Relaxed point defects in AgGe2Li3Zn2O8 (P-4)

Each is one defect in a periodic cell, named by the atoms that it adds and removes. Nearby atoms may have rearranged, and its site needn't be the most stable one. Unless it was free, the lattice is the bulk crystal's, which may come from another functional.

One Zn vacancy (Ag4Ge8Li12O32Zn7, charge -1, atomic moments summing to 0.9 μB), loosely relaxed in r2SCAN:
63
Lattice="-9.4641 0 0 0 -9.4641 0 -4.7321 -4.7321 8.2789" pbc="T T T"
Ag -9.444 -9.311 0.526
Ag -9.475 -4.893 0.546
O -1.615 -8.18 1.063
O -6.037 -8.114 1.05
O -3.421 -6.089 1.056
O -7.843 -6.023 1.066
O -6.086 -3.332 1.117
O -1.4 -3.331 1.068
O -8.065 -1.411 1.072
O -3.38 -1.41 1.112
Li -7.026 -9.474 2.121
Zn -4.732 -7.101 2.132
Li -2.444 -4.725 2.123
Zn -9.467 -2.367 2.141
Li -2.431 -9.489 2.157
Li -7.038 -4.713 2.163
Zn -4.733 -2.371 2.171
O -8.298 -8.512 3.121
O -10.631 -5.688 3.117
O -10.512 -10.547 3.175
O -5.779 -10.542 3.204
O -3.699 -8.407 3.182
O -5.763 -5.798 3.184
O -8.421 -3.653 3.175
O -3.683 -3.658 3.208
Li -11.661 -7.128 3.914
Li -7.266 -7.075 3.921
Ge -9.413 -9.439 4.08
Ge -9.517 -4.763 4.081
Li -11.807 -11.842 4.184
Li -7.123 -11.822 4.179
Ge -4.736 -9.463 4.17
Ge -4.727 -4.74 4.172
O -8.404 -10.513 5.119
O -3.662 -10.531 5.113
O -10.519 -8.42 5.057
O -5.78 -8.411 5.147
O -8.41 -5.78 5.061
O -3.685 -5.795 5.148
O -10.527 -3.693 5.122
O -5.8 -3.669 5.111
Li -9.465 -11.833 6.056
Zn -11.812 -9.459 6.123
Zn -7.094 -9.473 6.14
Li -9.467 -7.101 6.071
Zn -11.838 -4.736 6.142
Zn -7.114 -4.74 6.123
Li -4.733 -11.83 6.204
Li -4.733 -7.103 6.186
O -8.075 -12.726 7.038
O -10.847 -10.931 7.038
O -8.054 -8.024 7.121
O -10.873 -6.176 7.132
O -12.838 -12.884 7.244
O -6.07 -6.002 7.249
O -6.08 -10.775 7.252
O -12.858 -8.2 7.252
Ag -9.521 -9.457 8.119
Ag -9.397 -4.743 8.111
Ge -11.782 -11.852 8.249
Ge -7.098 -7.047 8.248
Ge -7.139 -11.809 8.252
Ge -11.83 -7.159 8.255

One Ge vacancy (Ag4Ge7Li12O32Zn8, charge -4), loosely relaxed in r2SCAN:
63
Lattice="-9.4641 0 0 0 -9.4641 0 -4.7321 -4.7321 8.2789" pbc="T T T"
Ge -7.096 -2.367 0.026
Ag -5.073 -9.064 0.38
Ag -9.122 -5.136 0.378
O -1.336 -8.157 0.975
O -3.392 -6.04 0.972
O -6.039 -3.401 1.024
O -3.404 -1.374 1.049
O -8.155 -1.335 1.024
O -1.328 -3.357 1.052
Li -2.349 -9.526 2.15
Li -2.386 -4.668 2.152
Zn -4.664 -2.443 2.161
Zn -9.532 -2.29 2.165
Li -7.303 -9.591 2.341
O -5.932 -8.267 2.277
Zn -9.608 -7.363 2.335
Zn -4.587 -6.834 2.33
O -8.268 -5.926 2.277
Li -6.895 -4.603 2.345
O -5.85 -10.707 3.133
O -3.499 -8.33 3.143
O -10.699 -5.865 3.144
O -8.348 -3.489 3.139
O -10.644 -10.621 3.271
O -8.665 -8.701 3.325
O -5.526 -5.495 3.321
O -3.551 -3.572 3.273
Li -7.096 -7.099 3.679
Ge -4.959 -9.242 3.775
Ge -9.238 -4.957 3.777
Li -2.367 -7.098 4.137
Li -7.099 -2.364 4.137
Ge -9.688 -9.692 4.497
Ge -4.508 -4.504 4.498
Li -11.834 -11.826 4.598
O -3.969 -10.263 4.951
O -5.888 -8.286 5.002
O -8.305 -5.914 5.002
O -10.226 -3.94 4.958
O -8.223 -10.581 5.143
O -10.599 -8.232 5.129
O -3.599 -5.965 5.132
O -5.975 -3.613 5.136
Li -9.339 -12.033 5.932
Li -4.864 -11.625 5.931
Zn -12.098 -9.317 5.941
Zn -11.569 -4.877 5.944
O -10.663 -10.661 5.996
O -3.538 -3.532 5.997
Zn -7.021 -9.397 6.11
Li -9.403 -7.079 6.123
Li -4.797 -7.115 6.122
Zn -7.174 -4.799 6.11
O -8.128 -12.888 7.249
O -8.087 -8.135 7.221
O -6.104 -6.058 7.223
O -6.063 -10.77 7.252
O -12.889 -8.124 7.301
O -10.77 -6.073 7.3
Ag -13.785 -13.861 7.897
Ag -9.86 -9.814 7.895
Ge -7.095 -11.831 8.249
Ge -7.097 -7.097 8.275

One Ge vacancy (Ag4Ge7Li12O32Zn8, charge -5, atomic moments summing to 0.6 μB), loosely relaxed in r2SCAN:
63
Lattice="-9.4641 0 0 0 -9.4641 0 -4.7321 -4.7321 8.2789" pbc="T T T"
Ge -7.097 -2.366 0.026
Ag -5.155 -9.005 0.333
Ag -9.034 -5.194 0.33
O -1.356 -8.17 0.981
O -3.375 -6.026 0.977
O -6.046 -3.4 1.035
O -1.324 -3.37 1.043
O -3.406 -1.366 1.043
O -8.151 -1.33 1.031
Li -2.361 -9.522 2.146
Li -2.373 -4.674 2.147
Zn -4.669 -2.432 2.149
Zn -9.525 -2.3 2.148
Li -7.309 -9.589 2.348
O -5.946 -8.266 2.319
Zn -9.595 -7.362 2.302
Zn -4.603 -6.836 2.293
O -8.254 -5.931 2.319
Li -6.889 -4.61 2.349
O -5.853 -10.705 3.143
O -3.502 -8.318 3.141
O -10.694 -5.875 3.141
O -8.345 -3.49 3.144
O -10.643 -10.621 3.249
O -8.676 -8.699 3.33
O -5.518 -5.498 3.325
O -3.55 -3.572 3.253
Li -7.097 -7.101 3.701
Ge -4.964 -9.227 3.777
Ge -9.233 -4.966 3.781
Li -2.366 -7.098 4.14
Li -7.097 -2.366 4.139
Ge -9.7 -9.696 4.496
Ge -4.498 -4.5 4.494
Li -11.834 -11.825 4.574
O -3.965 -10.253 4.941
O -10.23 -3.943 4.946
O -5.888 -8.283 5.023
O -8.306 -5.914 5.024
O -8.223 -10.582 5.134
O -10.608 -8.235 5.135
O -3.588 -5.957 5.136
O -5.973 -3.614 5.132
Li -9.342 -12.04 5.927
Li -4.856 -11.618 5.925
O -10.664 -10.678 5.955
Zn -12.096 -9.336 5.978
Zn -11.566 -4.858 5.978
O -3.536 -3.519 5.959
Zn -7.028 -9.402 6.125
Li -9.405 -7.092 6.131
Li -4.79 -7.104 6.128
Zn -7.165 -4.796 6.127
O -8.131 -12.883 7.241
O -6.058 -10.776 7.242
O -8.098 -8.14 7.23
O -6.095 -6.059 7.231
O -12.904 -8.106 7.294
O -10.755 -6.089 7.293
Ag -13.745 -13.785 7.936
Ag -9.923 -9.882 7.939
Ge -7.096 -11.83 8.246
Ge -7.097 -7.1 8.277

One interstitial O atom (Ag4Ge8Li12O33Zn8, charge -2), loosely relaxed in r2SCAN:
65
Lattice="-9.4641 0 0 0 -9.4641 0 -4.7321 -4.7321 8.2789" pbc="T T T"
Ge -2.38 -2.399 0.019
Ge -2.386 -7.074 0.063
Ag -9.481 -4.832 0.123
Ge -7.096 -2.428 0.076
O -8.347 -8.372 0.762
O -5.874 -7.942 0.923
O -7.845 -5.916 1.039
O -3.299 -5.974 1.13
O -5.989 -3.34 1.132
O -1.382 -3.342 1.134
O -1.537 -8.072 1.223
O -8.047 -1.532 1.242
O -3.309 -1.402 1.15
Li -7.215 -9.318 1.962
Zn -9.302 -7.178 1.991
Zn -4.722 -6.976 2.077
Li -7.002 -4.69 2.133
Li -2.384 -9.473 2.193
Li -2.32 -4.702 2.207
Zn -9.499 -2.361 2.208
Zn -4.698 -2.337 2.212
O -5.815 -10.473 3.142
O -10.407 -5.866 3.102
O -10.505 -10.501 3.229
O -3.725 -8.331 3.154
O -5.782 -5.78 3.219
O -8.374 -3.681 3.188
O -3.658 -3.642 3.265
O -8.354 -8.313 3.419
Li -2.318 -7.136 4.027
Li -7.14 -11.782 4.066
Ge -4.789 -9.382 4.107
Ge -9.399 -4.806 4.111
Ge -9.463 -9.435 4.201
Li -7.084 -7.074 4.227
Ge -4.723 -4.733 4.187
Li -11.961 -11.953 4.677
O -8.412 -10.545 5.138
O -3.757 -10.418 5.098
O -10.587 -8.404 5.133
O -5.834 -8.377 5.138
O -3.652 -5.851 5.073
O -8.353 -5.809 5.149
O -10.452 -3.808 5.113
O -5.839 -3.667 5.084
Li -4.802 -11.785 6.096
Li -9.5 -11.874 6.162
Zn -11.882 -9.47 6.19
Zn -7.116 -9.479 6.153
Li -9.479 -7.124 6.155
Li -4.7 -7.139 6.152
Zn -11.824 -4.825 6.182
Zn -7.135 -4.667 6.175
O -12.66 -12.625 6.595
O -10.9 -10.891 7.067
O -6.181 -6.191 7.095
O -8.088 -12.762 7.187
O -6.149 -10.855 7.177
O -12.835 -8.09 7.222
O -8.096 -8.102 7.196
O -10.872 -6.197 7.19
Ag -4.865 -4.872 8.019
Ag -9.565 -9.582 8.143
Ge -11.953 -11.955 8.195
Ag -9.451 -4.814 8.254

One interstitial Ag atom (Ag5Ge8Li12O32Zn8, charge +1), relaxed in r2SCAN:
65
Lattice="-9.4641 0 0 0 -9.4641 0 -4.7321 -4.7321 8.2789" pbc="T T T"
Ge -2.366 -7.066 0.034
O -1.386 -8.055 1.111
O -6.079 -7.999 1.086
O -8.118 -6.142 1.09
O -3.347 -6.078 1.111
O -1.449 -3.362 1.101
O -6.114 -3.286 1.092
O -8.087 -1.369 1.086
O -3.281 -1.303 1.113
Li -7.099 -9.341 2.041
Li -7.11 -4.784 2.043
Zn -9.559 -2.315 2.047
Zn -4.644 -2.345 2.057
Li -2.338 -9.405 2.167
Zn -9.47 -7.1 2.157
Zn -4.733 -7.032 2.152
Li -2.403 -4.719 2.162
O -5.614 -10.3 2.942
O -8.592 -3.831 2.931
O -10.491 -10.52 3.208
O -8.393 -8.399 3.181
O -3.611 -8.273 3.188
O -10.594 -5.856 3.185
O -5.807 -5.733 3.178
O -3.707 -3.611 3.21
Ag -7.111 -2.325 3.405
Li -2.369 -11.794 4.137
Ge -4.67 -9.354 4.108
Li -7.098 -7.069 4.093
Ge -9.532 -4.775 4.102
Ge -9.449 -9.439 4.169
Li -11.835 -7.064 4.163
Ge -4.754 -4.692 4.166
O -3.674 -10.466 5.074
O -10.528 -8.379 5.096
O -5.788 -8.353 5.066
O -8.415 -5.779 5.06
O -3.674 -5.75 5.099
O -10.522 -3.661 5.07
O -8.412 -10.439 5.238
O -5.789 -3.692 5.233
Li -7.083 -11.797 5.748
Zn -11.829 -9.42 6.123
Li -9.497 -7.064 6.121
Li -4.712 -7.062 6.125
Zn -11.831 -4.71 6.116
Li -9.571 -11.807 6.158
Li -4.618 -11.78 6.162
Zn -7.074 -9.284 6.179
Zn -7.133 -4.846 6.17
O -12.774 -12.786 7.13
O -8.026 -12.753 7.102
O -10.88 -10.804 7.139
O -6.168 -10.836 7.107
O -12.809 -8.043 7.133
O -10.849 -6.078 7.135
O -8.121 -7.98 7.156
O -6.083 -6.141 7.158
Ag -4.729 -14.144 8.242
Ge -11.83 -7.061 8.235
Ag -9.446 -14.159 8.253
Ge -11.829 -11.798 8.257
Ag -9.469 -9.441 8.266
Ag -4.737 -9.437 8.262
Ge -7.103 -7.063 8.277

One interstitial Zn atom (Ag4Ge8Li12O32Zn9, charge +2), loosely relaxed in r2SCAN:
65
Lattice="-9.4641 0 0 0 -9.4641 0 -4.7321 -4.7321 8.2789" pbc="T T T"
Ag -4.762 -9.408 0.007
Ag -9.397 -4.794 0.039
Ge -7.083 -7.108 0.06
O -1.407 -8.11 1.04
O -3.237 -6.039 1.019
O -6.116 -3.355 1.096
O -1.362 -3.372 1.081
O -8.121 -1.456 1.069
O -3.348 -1.407 1.054
O -6.134 -8.028 1.306
O -8.034 -6.176 1.253
Li -7.121 -9.659 2.035
Zn -4.479 -7.094 2.009
Li -2.357 -9.498 2.083
Zn -9.596 -7.09 2.075
Li -7.085 -4.666 2.11
Li -2.32 -4.72 2.136
Zn -9.463 -2.409 2.142
Zn -4.706 -2.404 2.091
O -8.46 -8.457 3.049
O -10.534 -10.558 3.139
O -5.761 -10.55 3.115
O -5.687 -5.808 3.059
O -3.651 -3.676 3.149
O -3.628 -8.4 3.16
Zn -6.9 -7.324 3.229
O -10.526 -5.832 3.212
O -8.402 -3.703 3.172
Ge -9.484 -9.51 4.105
Ge -4.714 -9.479 4.068
Ge -9.452 -4.758 4.143
Ge -4.687 -4.736 4.12
Li -7.078 -2.398 4.068
Li -2.357 -2.385 4.103
Li -11.804 -7.115 4.184
O -5.918 -8.363 4.88
O -8.384 -10.558 5.024
O -3.69 -10.491 5.099
O -10.501 -8.451 5.098
O -8.35 -5.808 5.101
O -3.648 -5.79 5.097
O -10.512 -3.703 5.103
O -5.778 -3.692 5.051
Li -7.117 -7.087 5.694
Li -4.669 -11.859 6.11
Li -9.49 -11.834 6.118
Zn -7.084 -9.599 6.085
Zn -11.806 -9.517 6.142
Li -4.613 -7.087 6.142
Zn -7.094 -4.616 6.135
Li -9.563 -7.111 6.152
Zn -11.814 -4.725 6.152
O -7.977 -8.088 7.044
O -6.162 -6.171 7.048
O -8.101 -12.767 7.136
O -6.039 -10.876 7.083
O -12.788 -8.118 7.12
O -12.773 -12.82 7.222
O -10.839 -10.879 7.219
O -10.853 -6.113 7.177
Ge -7.048 -11.814 8.198
Ag -9.434 -9.399 8.215
Ge -11.834 -7.134 8.25
Ag -4.758 -4.797 8.201
Ge -7.075 -7.126 8.272

One interstitial Ge atom (Ag4Ge9Li12O32Zn8, charge +4), loosely relaxed in r2SCAN:
65
Lattice="-9.4641 0 0 0 -9.4641 0 -4.7321 -4.7321 8.2789" pbc="T T T"
Ag -4.792 -9.361 0.045
Ge -7.035 -2.387 0.025
Ge -2.341 -2.355 0.009
Ag -9.449 -0.142 0.017
Ge -7.093 -7.117 0.161
O -1.463 -8.196 0.971
O -3.262 -6.08 0.955
O -1.335 -3.371 1.031
O -6.021 -3.356 1.098
O -8.043 -1.441 1.129
O -3.354 -1.378 1.057
O -6.209 -7.967 1.554
O -7.966 -6.253 1.553
Zn -9.761 -7.138 2.013
Zn -4.413 -7.094 2.048
Li -7.105 -9.677 2.139
Li -2.382 -9.515 2.106
Li -2.337 -4.727 2.059
Li -7.04 -4.543 2.097
Zn -9.468 -2.38 2.096
Zn -4.662 -2.394 2.129
O -8.484 -8.388 3.039
O -5.699 -5.829 3.044
O -5.747 -10.566 3.116
O -10.526 -10.542 3.133
O -8.399 -3.675 3.11
O -3.614 -3.711 3.142
O -3.596 -8.383 3.185
Ge -7.088 -7.114 3.196
O -10.573 -5.852 3.161
Ge -4.785 -9.398 4.019
Ge -9.402 -4.82 3.996
Li -11.756 -2.444 4.032
Li -7.065 -2.373 4.047
Ge -9.501 -9.498 4.121
Ge -4.659 -4.735 4.129
Li -11.823 -7.119 4.236
O -6.14 -8.178 4.491
O -8.057 -6.034 4.562
O -8.39 -10.562 4.996
O -5.77 -3.674 5.001
O -10.517 -8.468 5.13
O -3.64 -5.77 5.133
O -10.37 -3.862 5.133
O -3.854 -10.328 5.202
Li -7.024 -7.137 5.728
Li -9.504 -11.879 6.095
Li -4.688 -11.826 6.104
Zn -7.021 -4.629 6.08
Zn -7.257 -9.655 6.217
Zn -11.851 -9.502 6.181
Li -9.585 -7.198 6.198
Zn -11.783 -4.717 6.189
Li -4.506 -6.939 6.323
O -7.972 -8.036 7.03
O -6.179 -6.137 7.033
O -8.119 -12.847 7.055
O -6.078 -10.888 7.091
O -12.777 -8.114 7.235
O -10.812 -6.108 7.197
O -12.769 -12.83 7.326
O -10.881 -10.886 7.308
Ge -7.101 -11.886 8.147
Ag -9.412 -9.407 8.147
Ag -14.117 -9.605 8.262

One interstitial Ge atom (Ag4Ge9Li12O32Zn8, charge +2), loosely relaxed in r2SCAN:
65
Lattice="-9.4641 0 0 0 -9.4641 0 -4.7321 -4.7321 8.2789" pbc="T T T"
Ag -4.797 -9.369 0.07
Ge -7.095 -7.105 0.087
O -1.464 -8.177 1.02
O -3.225 -6.068 1.02
O -1.347 -3.386 0.973
O -3.332 -1.395 0.989
O -6.046 -3.302 1.086
O -8.103 -1.479 1.093
O -6.171 -7.986 1.407
O -8.018 -6.221 1.403
Li -7.122 -9.707 2.106
Li -2.376 -9.553 2.1
Zn -9.763 -7.121 2.102
Zn -4.399 -7.112 2.105
Li -2.317 -4.682 2.089
Li -7.065 -4.521 2.089
Zn -9.506 -2.429 2.099
Zn -4.654 -2.351 2.102
O -8.608 -8.584 2.857
O -5.549 -5.651 2.858
Ge -7.082 -7.105 3.024
O -10.588 -10.639 3.155
O -5.726 -10.537 3.162
O -3.599 -8.439 3.224
O -10.566 -5.798 3.223
O -8.437 -3.696 3.17
O -3.569 -3.599 3.155
Ge -9.52 -9.558 4.066
Ge -4.638 -4.677 4.068
Li -11.812 -2.386 4.145
Li -7.083 -2.387 4.069
Ge -4.672 -9.516 4.17
Li -11.809 -7.112 4.239
Ge -9.496 -4.72 4.171
O -8.391 -10.558 5.01
O -5.773 -3.681 5.006
O -3.607 -10.576 5.123
O -10.494 -8.469 5.077
O -3.66 -5.761 5.082
O -10.558 -3.657 5.121
O -5.716 -8.499 5.195
O -8.445 -5.739 5.187
Li -7.073 -7.122 5.551
Li -4.669 -11.888 6.113
Li -9.5 -11.824 6.122
Zn -7.085 -9.625 6.101
Zn -11.775 -9.528 6.146
Li -9.555 -7.106 6.149
Li -4.599 -7.119 6.149
Zn -7.087 -4.612 6.095
Zn -11.84 -4.704 6.158
O -7.996 -8.07 6.977
O -6.162 -6.16 6.975
O -8.139 -12.792 7.113
O -6.04 -10.937 7.1
O -12.735 -8.131 7.152
O -10.854 -6.073 7.172
O -12.798 -12.825 7.291
O -10.835 -10.869 7.291
Ge -7.086 -11.862 8.184
Ag -14.103 -9.576 8.188
Ag -9.371 -9.381 8.224
Ge -7.076 -7.117 8.191
Ag -4.779 -4.869 8.232
Ge -11.797 -7.109 8.256

One interstitial Ge atom (Ag4Ge9Li12O32Zn8, charge +3, atomic moments summing to 0.9 μB), loosely relaxed in r2SCAN:
65
Lattice="-9.4641 0 0 0 -9.4641 0 -4.7321 -4.7321 8.2789" pbc="T T T"
Ag -4.774 -9.386 0.008
Ag -9.363 -4.86 0.003
Ge -7.079 -7.111 0.095
O -1.44 -8.148 0.995
O -3.231 -6.052 1
O -1.343 -3.386 1.001
O -3.34 -1.409 0.995
O -6.093 -3.334 1.092
O -8.104 -1.454 1.087
O -6.182 -7.98 1.482
O -7.971 -6.253 1.475
Li -7.091 -9.742 2.101
Li -2.357 -9.541 2.065
Zn -9.783 -7.096 2.1
Zn -4.351 -7.121 2.085
Li -2.325 -4.69 2.093
Li -7.091 -4.522 2.12
Zn -9.498 -2.405 2.099
Zn -4.665 -2.395 2.074
O -8.511 -8.473 2.959
Ge -7.06 -7.138 3.006
O -5.631 -5.778 2.967
O -10.544 -10.569 3.134
O -5.711 -10.57 3.129
O -3.621 -3.668 3.142
O -3.568 -8.442 3.199
O -10.582 -5.797 3.23
O -8.446 -3.682 3.164
Ge -9.498 -9.531 4.107
Ge -4.672 -9.514 4.105
Ge -4.66 -4.71 4.117
Li -7.084 -2.397 4.064
Li -2.353 -2.383 4.103
Ge -9.495 -4.72 4.154
Li -11.806 -7.117 4.256
O -8.372 -10.554 5.007
O -5.831 -8.419 4.954
O -5.789 -3.693 5.019
O -3.642 -10.537 5.127
O -10.488 -8.458 5.103
O -8.39 -5.78 5.089
O -3.662 -5.779 5.11
O -10.547 -3.672 5.129
Li -7.101 -7.101 5.593
Li -4.669 -11.876 6.111
Li -9.499 -11.815 6.118
Zn -7.058 -9.603 6.066
Li -4.614 -7.112 6.14
Zn -7.101 -4.62 6.106
Zn -11.788 -9.523 6.155
Li -9.555 -7.112 6.158
Zn -11.833 -4.709 6.171
O -7.975 -8.086 6.981
O -6.172 -6.169 6.982
O -8.131 -12.776 7.109
O -6.028 -10.894 7.084
O -12.776 -8.14 7.154
O -10.857 -6.09 7.183
O -12.791 -12.827 7.318
O -10.831 -10.859 7.316
Ge -7.071 -11.832 8.162
Ag -9.38 -9.349 8.23
Ge -7.071 -7.13 8.208
Ag -4.783 -4.871 8.205
Ge -11.825 -7.121 8.255

O in place of one Li atom (Ag4Ge8Li11O33Zn8, charge +1), loosely relaxed in r2SCAN:
64
Lattice="-9.4641 0 0 0 -9.4641 0 -4.7321 -4.7321 8.2789" pbc="T T T"
Ge -7.098 -7.118 0.106
Ag -9.484 -4.733 0.081
Ag -9.443 -9.396 0.159
Ge -2.256 -2.357 0.172
O -3.501 -6.009 0.851
O -6.075 -3.388 0.974
O -6.069 -8.103 1.138
O -1.468 -7.975 1.089
O -8.057 -1.395 1.093
O -8.079 -6.13 1.198
O -3.325 -1.399 1.199
O -1.296 -3.32 1.305
Li -7.071 -9.487 2.095
Li -2.369 -9.419 2.112
Zn -4.695 -7.062 2.1
Li -7.076 -4.694 2.128
Zn -4.795 -2.403 2.084
Zn -9.525 -7.061 2.163
Li -2.368 -4.703 2.162
Zn -9.335 -2.361 2.196
O -5.801 -10.526 3.127
O -3.633 -8.353 3.135
O -5.761 -5.788 3.115
O -3.708 -3.666 3.136
O -10.489 -10.488 3.151
O -8.446 -8.366 3.191
O -10.557 -5.801 3.223
O -8.364 -3.663 3.231
Ge -4.718 -9.448 4.035
Li -2.368 -2.385 3.994
Ge -9.389 -9.519 4.117
Li -7.119 -7.042 4.086
Ge -4.751 -4.723 4.115
Li -2.443 -6.985 4.205
Ge -9.441 -4.754 4.17
Li -7.065 -2.435 4.204
O -3.711 -10.568 5
O -5.744 -8.359 5.007
O -8.31 -5.79 5.034
O -3.689 -5.751 5.106
O -10.537 -3.652 5.06
O -5.798 -3.705 5.123
O -8.36 -10.49 5.165
O -10.686 -8.688 5.193
Li -9.483 -11.89 6.096
Li -4.733 -11.871 6.092
Zn -6.916 -9.447 6.056
Li -4.756 -7.047 6.141
Zn -7.095 -4.809 6.15
Zn -11.878 -4.635 6.098
Zn -12.183 -9.635 6.321
O -10.085 -8.133 6.398
O -8.067 -12.794 7.072
O -6.042 -10.862 7.104
O -12.873 -8.035 7.139
O -12.807 -12.723 7.197
O -10.972 -5.908 7.214
O -10.871 -10.787 7.276
O -6.098 -6.107 7.278
O -7.739 -8.313 7.416
Ag -9.33 -9.476 7.774
Ge -7.114 -11.788 8.161
Ge -11.808 -7.084 8.21
Ag -9.384 -4.784 8.209

O in place of one Li atom (Ag4Ge8Li11O33Zn8, charge -1), loosely relaxed in r2SCAN:
64
Lattice="-9.4641 0 0 0 -9.4641 0 -4.7321 -4.7321 8.2789" pbc="T T T"
Ge -7.093 -7.086 0.054
Ag -4.691 -4.656 0.065
Ge -7.061 -2.32 0.095
Ag -9.423 -0.046 0.072
O -1.354 -7.994 1.011
O -1.362 -3.363 1.038
O -3.322 -1.397 1.049
O -6.116 -8.086 1.137
O -8.068 -6.074 1.141
O -3.326 -6.136 1.082
O -6.084 -3.294 1.205
O -8.028 -1.365 1.238
Li -2.379 -9.428 2.006
Zn -9.534 -6.946 2.075
Li -2.366 -4.714 2.089
Zn -9.485 -2.392 2.094
Zn -4.725 -7.119 2.163
Li -7.088 -4.734 2.205
Zn -4.648 -2.339 2.158
Li -6.987 -9.369 2.34
O -8.71 -8.554 2.99
O -5.619 -5.645 3
O -10.647 -10.593 3.097
O -3.611 -8.409 3.149
O -10.554 -5.752 3.209
O -8.45 -3.652 3.194
O -3.569 -3.605 3.195
O -5.678 -10.538 3.259
O -7.501 -8.219 3.878
Ge -4.651 -4.696 4.104
Li -2.367 -2.382 4.139
Li -7.088 -11.825 4.161
Ge -9.663 -9.585 4.154
Ge -4.58 -9.489 4.196
Li -2.377 -7.073 4.151
Ge -9.524 -4.665 4.195
O -8.512 -10.566 5.061
O -3.501 -10.58 5.109
O -10.594 -8.434 5.118
O -3.618 -5.753 5.108
O -5.75 -3.684 5.081
O -10.611 -3.59 5.113
O -8.573 -5.64 5.286
O -5.42 -8.513 5.377
Zn -7.167 -9.237 5.773
Li -4.728 -11.805 6.119
Li -9.457 -7.096 6.109
Zn -7.062 -4.761 6.068
Li -9.489 -11.839 6.189
Li -4.65 -7.034 6.189
Zn -11.832 -4.69 6.198
Zn -11.856 -9.457 6.279
O -6.229 -10.792 6.975
O -8.057 -12.813 7.1
O -8.075 -8.061 7.1
O -6.085 -6.093 7.145
O -12.819 -12.77 7.209
O -10.825 -10.835 7.243
O -10.871 -6.097 7.198
O -12.77 -8.048 7.287
Ag -4.781 -9.566 8.101
Ge -7.102 -11.77 8.164
Ge -7.077 -7.107 8.208
Ag -9.44 -14.15 8.254

O in place of one Li atom (Ag4Ge8Li11O33Zn8, charge -3), loosely relaxed in r2SCAN:
64
Lattice="-9.4641 0 0 0 -9.4641 0 -4.7321 -4.7321 8.2789" pbc="T T T"
Ge -6.964 -2.273 0.068
Ag -9.406 -9.456 0.152
Ag -4.682 -9.448 0.26
O -6.191 -8.073 1.027
O -1.496 -8.066 1.011
O -1.349 -3.393 1.003
O -8.079 -6.061 1.102
O -5.968 -3.276 1.126
O -3.269 -1.441 1.092
O -3.487 -6.227 1.167
O -7.995 -1.385 1.207
Zn -9.582 -7.005 2.015
Li -2.425 -9.452 2.141
Li -2.425 -4.771 2.053
Li -7.099 -4.646 2.106
Zn -9.488 -2.361 2.06
Zn -4.613 -2.354 2.229
Li -7.049 -9.278 2.431
Zn -5.084 -7.242 2.486
O -8.792 -8.542 2.806
O -5.696 -5.493 2.984
O -10.568 -5.736 3.135
O -10.623 -10.645 3.153
O -3.637 -8.421 3.241
O -3.53 -3.651 3.225
O -8.446 -3.632 3.163
O -5.704 -10.733 3.34
O -6.244 -8.299 3.843
Ge -9.613 -9.466 4.037
Li -2.372 -11.819 4.145
Li -2.43 -7.108 4.074
Ge -9.52 -4.68 4.128
Ge -4.683 -4.666 4.134
Li -7.083 -11.79 4.186
Ge -4.814 -9.397 4.256
O -3.553 -10.586 4.978
O -8.445 -10.4 5.011
O -10.595 -8.385 5.06
O -3.658 -5.769 5.107
O -10.587 -3.616 5.083
O -8.544 -5.694 5.172
O -5.767 -3.687 5.155
Zn -7.076 -9.128 5.734
O -5.175 -8.829 5.969
Li -9.495 -11.762 6.097
Li -4.804 -11.708 6.094
Zn -11.957 -9.435 6.117
Li -9.514 -7.056 6.088
Zn -7.128 -4.754 6.092
Zn -11.85 -4.677 6.162
Li -4.622 -7.069 6.254
O -8.215 -12.867 7.089
O -12.862 -12.745 7.134
O -6.384 -10.871 7.057
O -10.87 -10.789 7.139
O -8.092 -7.995 7.051
O -6.085 -6.058 7.156
O -10.805 -5.986 7.186
O -12.639 -7.995 7.265
Ag -4.738 -9.648 8.079
Ge -11.854 -11.774 8.237
Ge -7.281 -11.832 8.215
Ge -7.059 -7.117 8.193
Ag -9.356 -9.46 8.27

O in place of one Li atom (Ag4Ge8Li11O33Zn8, charge -2, atomic moments summing to 0.9 μB), loosely relaxed in r2SCAN:
64
Lattice="-9.4641 0 0 0 -9.4641 0 -4.7321 -4.7321 8.2789" pbc="T T T"
Ge -2.502 -7.103 0.004
Ag -4.604 -4.736 0.022
Ge -6.993 -2.295 0.08
Ag -9.415 -9.459 0.15
Ag -4.719 -9.408 0.2
O -8.181 -6.022 1.013
O -1.339 -3.407 0.959
O -1.473 -8.079 1.076
O -6.213 -8.036 1.08
O -6.001 -3.307 1.127
O -3.299 -1.43 1.059
O -3.46 -6.221 1.208
O -8.016 -1.403 1.214
Li -2.427 -9.472 2.131
Zn -9.555 -7.012 2.066
Li -2.404 -4.75 2.071
Li -7.126 -4.67 2.111
Zn -9.519 -2.383 2.062
Zn -4.618 -2.374 2.185
Li -7.041 -9.313 2.416
Zn -5.015 -7.224 2.464
O -8.738 -8.544 2.828
O -5.703 -5.514 2.98
O -10.559 -5.734 3.15
O -10.64 -10.646 3.158
O -8.456 -3.634 3.162
O -3.539 -3.634 3.225
O -5.69 -10.726 3.309
O -3.634 -8.438 3.251
O -6.234 -8.304 3.914
Ge -9.598 -9.482 4.016
Li -2.414 -7.091 4.06
Ge -9.523 -4.671 4.146
Ge -4.692 -4.663 4.117
Li -7.087 -2.362 4.124
Li -2.397 -11.811 4.179
Ge -4.802 -9.425 4.236
O -8.447 -10.435 5.005
O -10.564 -8.386 5.043
O -3.6 -10.556 5.07
O -3.662 -5.763 5.09
O -5.78 -3.679 5.13
O -10.59 -3.604 5.099
O -8.551 -5.671 5.206
Zn -7.167 -9.141 5.731
O -5.286 -8.748 5.959
Li -9.485 -11.773 6.121
Li -4.795 -11.799 6.109
Zn -11.839 -9.447 6.094
Li -9.512 -7.047 6.091
Zn -7.122 -4.735 6.099
Li -4.632 -6.995 6.236
Zn -11.849 -4.687 6.153
O -12.852 -12.764 7.139
O -8.157 -12.814 7.114
O -8.11 -8.001 7.054
O -6.272 -10.86 7.162
O -10.856 -10.799 7.166
O -6.091 -6.05 7.151
O -10.842 -6.02 7.192
O -12.66 -8.035 7.252
Ag -4.665 -9.575 7.831
Ge -11.872 -11.774 8.247
Ge -7.069 -7.111 8.182
